Relaxed structures from a DFT study of gaseous TaCl3I; name: trichloroiodotantalum

They can include metastable forms and fragments. An ion may have rearranged or come apart. Learned potentials proposed many of the starting structures.

The neutral form of TaCl3I (3 Cl, 1 I and 1 Ta atoms, doublet), relaxed in ωB97X-D3(BJ):
5
pbc="F F F"
Ta -0.06 -0.035 -0.065
Cl 0.622 -2.042 -0.884
Cl -2.236 0.388 0.436
Cl 0.475 1.471 -1.682
I 1.199 0.218 2.194

The cation of TaCl3I (3 Cl, 1 I and 1 Ta atoms, charge +1, singlet), relaxed in ωB97X-D3(BJ):
5
pbc="F F F"
Ta 0.069 -0.008 0.008
Cl 0.98 -0.282 -1.982
Cl 0.466 -1.778 1.261
Cl 0.907 1.792 0.968
I -2.423 0.276 -0.255

The anion of TaCl3I (3 Cl, 1 I and 1 Ta atoms, charge -1, triplet), relaxed in ωB97X-D3(BJ):
5
pbc="F F F"
Ta -0.047 -0.012 -0.085
Cl 0.468 -2.128 -1.008
Cl -2.37 0.169 0.323
Cl 0.709 1.73 -1.497
I 1.241 0.241 2.268
